Relaxed surfaces of Ac2Mo3O12 (C2/c)

Miller indices refer to the conventional cell with roughly a = 7.8 Å, b = 12.2 Å, c = 12.4 Å, beta = 108.3°. A slab's termination, or an adsorbate's site, needn't be the most stable one. Unless it was free, the lattice is the bulk crystal's, which may come from another functional.

A (110) slab (8 Ac, 12 Mo and 48 O atoms), relaxed in r2SCAN with the first 34 atoms held:
68
Lattice="7.2492 0 0 -2.0596 12.1178 0 0 0 30.4435" pbc="T T F"
O 4.44 11.334 12.267
Ac 3.881 8.85 12.373
O -0.765 9.177 12.598
O 4.344 1.068 12.801
O 3.739 4.17 12.801
Mo 0.271 10.629 12.856
Mo 5.985 0.505 13.349
O 1.862 10.085 13.316
O -0.081 1.807 13.407
O 2.356 6.964 13.384
Ac 2.352 2.356 13.931
O -0.302 11.808 14.093
O -0.443 6.802 14.207
O 1.417 4.586 14.735
O 4.475 8.266 14.814
O 3.936 11.866 14.935
Mo 2.266 6.107 14.986
O 4.363 2.013 15.509
Mo -1.216 7.772 15.457
O 3.824 5.613 15.63
O -0.367 9.292 15.709
O 1.493 7.076 16.236
O 1.352 2.07 16.351
Ac -1.302 11.522 16.513
O 1.131 12.071 17.036
Mo 4.374 1.256 17.094
O 6.437 3.793 17.127
O 5.943 6.914 17.059
O 6.015 0.692 17.643
Mo 0.779 3.249 17.588
O 4.561 9.708 17.642
O 1.815 4.702 17.845
Ac 4.418 5.028 18.071
O 3.859 2.545 18.176
O 2.205 8.6 7.886
O 0.71 3.164 9.021
O 2.131 11.223 9.115
Mo 2.482 9.47 9.316
O 4.141 9.278 9.901
O 4.371 3.842 10.082
Ac 3.912 1.235 10.267
Mo 0.321 2.864 10.645
O 6.276 1.628 10.66
O 2.339 5.661 10.813
O 1.622 8.717 10.759
Mo 3.909 5.04 11.281
O 1.89 2.271 11.383
O -0.198 4.368 11.437
O 0.41 11.53 11.376
O 4.984 6.507 11.484
Ac 0.285 6.79 11.795
Ac 0.765 7.088 18.648
O 3.315 7.371 18.959
O 1.248 9.51 19.006
O 0.64 2.348 19.068
O -0.84 11.607 19.061
Mo 4.39 8.839 19.162
O -1.289 8.217 19.63
O -0.572 5.161 19.684
O 4.083 0.133 19.783
Mo 0.729 11.014 19.798
Ac 6.447 0.526 20.177
O 3.928 10.036 20.362
O 4.158 4.601 20.543
Mo 5.818 4.409 21.128
O 6.168 2.655 21.328
O 0.34 10.714 21.423
O 6.095 5.278 22.557

A (010) slab (8 Ac, 12 Mo and 48 O atoms), relaxed in r2SCAN:
68
Lattice="7.7472 0 0 -3.8544 11.6716 0 0 0 27.4242" pbc="T T F"
O 7.053 0.013 7.763
O -1.233 5.823 7.763
O 2.73 1.431 8.322
O 3.09 4.405 8.322
O -0.546 8.477 8.257
O 2.511 9.031 8.257
Mo -0.883 6.907 9.021
Mo 2.848 10.601 9.021
Ac 3.025 6.78 9.212
Ac -1.059 10.728 9.212
Mo 2.91 2.918 9.27
O 0.614 6.321 9.932
O 5.338 7.13 9.92
O -3.372 10.377 9.92
O 1.351 11.186 9.932
O 4.32 2.692 10.311
O 1.5 3.144 10.311
O 2.328 8.342 11.127
O -0.362 9.165 11.127
O 2.478 0.459 11.271
O 3.342 5.377 11.271
O 7.3 1.071 11.352
O -1.48 4.765 11.352
Ac 4.884 1.08 12.136
Ac 0.936 4.756 12.136
Mo 0.983 8.754 12.161
Mo 1.016 0.859 12.296
Mo 4.804 4.976 12.296
O 1.25 2.395 13.117
O 4.57 3.44 13.117
O 0.539 7.278 13.099
O 1.427 10.23 13.099
O 5.177 6.261 13.438
O -3.211 11.246 13.438
O 3.23 0.425 13.986
O 2.59 5.41 13.986
O 6.34 1.442 14.325
O -0.52 4.394 14.325
O 3.196 8.231 14.307
O -1.231 9.276 14.307
Mo 2.963 6.695 15.128
Mo -0.997 10.812 15.128
Mo -0.964 2.918 15.263
Ac -0.917 6.916 15.288
Ac 2.883 10.592 15.288
O 1.499 6.907 16.072
O 0.466 10.6 16.072
O 4.424 6.295 16.154
O -2.459 11.213 16.154
O 0.382 2.506 16.297
O 5.438 3.33 16.297
O -1.481 8.528 17.113
O 3.446 8.979 17.113
O 6.415 0.486 17.492
O 3.391 1.294 17.504
O 2.428 4.541 17.504
O -0.595 5.35 17.492
Ac 1.078 0.944 18.212
Ac 4.742 4.892 18.212
Mo -2.891 8.754 18.155
Mo 4.918 1.071 18.403
Mo 0.902 4.765 18.403
O 4.676 7.267 19.102
O -2.711 10.241 19.102
O 5.255 2.641 19.167
O 0.565 3.195 19.167
O 1.252 5.849 19.661
O 0.714 11.658 19.661

A (11-2) slab (12 Ac, 18 Mo and 72 O atoms), relaxed in r2SCAN:
102
Lattice="7.2492 0 0 -1.0295 15.2652 0 0 0 32.9314" pbc="T T F"
O 6.767 4.683 7.878
O 0.516 8.964 7.961
O 3.859 14.047 8.068
Mo 1.082 9.55 9.442
Mo 6.516 5.176 9.471
O 5.235 6.44 9.538
O 0.871 11.303 9.475
Mo 4.058 13.816 9.731
O 2.759 9.006 9.795
O 5.016 12.336 10.004
O 0.78 5.886 10.127
O 5.29 15.029 10.374
O 6.128 3.727 10.49
O 2.437 13.852 10.508
Ac 4.868 8.447 10.816
O 0.064 8.8 10.768
Ac 0.043 13.218 10.845
Ac 6.508 1.792 11.859
O 4.117 1.148 12.051
O 1.361 0.237 12.234
O 5.922 6.439 12.314
Ac 1.221 6.879 12.269
O 3.297 5.36 12.529
O 0.689 11.437 12.458
O 5.42 10.186 12.692
O 3.387 8.242 12.893
O 5.714 13.319 12.961
Mo 2.945 0.366 13.096
O 1.242 2.965 13.101
Mo 4.868 5.367 13.298
O 5.433 3.673 13.516
Mo -0.279 10.403 13.494
O 2.386 13.99 13.531
O 0.487 8.83 13.655
O 5.922 0.498 14.216
O 0.701 5.44 14.24
Mo 3.377 9.053 14.532
O 2.618 10.628 14.458
Mo 5.493 14.085 14.509
O 2.925 1.245 14.624
Mo 1.261 3.818 14.637
O 4.709 6.11 14.869
O -0.316 11.273 15.087
O -0.172 14.204 15.234
O 4.935 9.269 15.319
O 2.89 3.986 15.424
O 2.489 7.993 15.613
O 4.436 13.06 15.551
O 0.093 3.033 15.688
Ac 1.823 12.696 15.682
Ac 4.908 2.353 15.82
Ac 3.382 6.074 17.046
O 0.948 5.395 17.178
Ac 5.437 10.997 17.184
O 5.801 0.435 17.252
O 2.825 10.633 17.315
O 5.4 4.442 17.442
O 2.325 14.424 17.547
O 0.183 9.489 17.632
O 0.328 12.419 17.779
O 3.581 2.317 17.997
Mo -0.22 4.609 18.229
O 5.365 7.183 18.242
Mo 3.884 14.64 18.334
Mo 1.767 9.608 18.357
O 4.643 13.064 18.408
O 0.34 2.987 18.626
O 2.368 7.93 18.65
O -0.475 14.863 19.211
O 4.874 9.703 19.335
O 2.857 4.754 19.35
Mo 0.29 13.29 19.372
Mo 3.422 3.061 19.568
O -0.201 5.463 19.765
Mo 5.345 8.061 19.77
O 1.547 10.374 19.905
O 4.903 0.185 19.973
O 1.84 13.507 20.174
O 4.993 3.067 20.337
O -0.678 12.255 20.407
Ac 7.069 1.549 20.597
O 2.368 1.989 20.552
O -0.32 8.191 20.632
O 4.173 7.279 20.815
Ac 1.782 6.636 21.007
Ac -0.031 10.474 22.021
O -0.052 14.893 22.098
Ac 2.393 15.246 22.05
O 2.162 4.701 22.376
O 4.823 9.84 22.358
O 1.971 8.664 22.492
O 0.261 2.541 22.739
O 2.244 11.357 22.862
Mo 3.203 9.877 23.135
O 4.502 14.686 23.071
O 3.055 1.987 23.328
Mo 1.774 3.251 23.395
O 6.389 12.389 23.391
Mo 6.178 14.143 23.424
O 3.402 9.645 24.798
O -0.505 14.728 24.905
O 1.523 3.745 24.988

A (11-1) slab (8 Ac, 12 Mo and 48 O atoms), relaxed in r2SCAN with the first 44 atoms held:
68
Lattice="7.2492 0 0 2.0801 12.1265 0 0 0 31.5704" pbc="T T F"
O 4.363 0.228 12.29
O 3.838 9.634 12.289
Ac 8.02 6.213 12.358
O 3.375 6.61 12.381
O 6.002 7.759 12.522
O 6.437 2.59 12.746
O 1.815 3.74 12.887
Ac 4.418 4.136 12.91
O 1.352 0.715 12.979
O 8.076 10.122 12.978
Mo 0.779 2.365 13.422
Mo 4.374 0.406 14.038
O 6.496 5.129 14.203
O 3.859 2.07 14.292
Ac 2.838 10.649 14.504
O 1.365 6.984 14.747
O 5.27 11.39 14.666
O 6.015 0.21 14.799
O 3.697 5.418 14.99
O 3.773 8.326 14.977
O 0.629 2.439 15.158
Mo 2.923 6.897 15.553
Mo 6.406 5.23 16.017
O 8.7 9.687 16.412
O 5.557 3.8 16.593
O 5.632 6.708 16.58
O 7.964 5.143 16.824
O 3.314 11.916 16.771
O 4.059 0.736 16.905
Ac 6.491 1.477 17.066
O 5.47 10.057 17.279
O 2.834 6.998 17.368
Mo 4.955 11.72 17.533
Mo 8.55 9.761 18.148
O 1.253 2.005 18.593
O 7.977 11.411 18.591
Ac 4.911 7.99 18.661
O 7.515 8.387 18.684
O 2.893 9.536 18.824
O 3.327 4.367 19.049
O 5.954 5.517 19.19
Ac 1.309 5.913 19.212
O 5.491 2.492 19.282
O 4.966 11.898 19.28
O 2.308 3.769 8.164
Mo 2.165 3.617 9.839
O 4.536 7.94 10.125
O 1.887 1.87 10.24
O 0.856 4.701 10.434
O 6.466 10.27 10.512
O 2.041 10.979 10.495
O 3.718 4.091 10.614
Ac 4.415 11.695 10.817
O 8.499 8.234 10.938
Mo 8.058 9.922 11.217
Mo 4.406 7.987 11.814
Mo 4.923 4.139 19.756
Mo 1.271 2.204 20.353
O 0.83 3.893 20.633
Ac 4.915 0.431 20.753
O 5.611 8.036 20.956
O 7.288 1.147 21.076
O 2.863 1.856 21.058
O 8.474 7.426 21.137
O 7.442 10.257 21.33
O 4.793 4.187 21.446
Mo 7.164 8.509 21.732
O 7.021 8.358 23.407
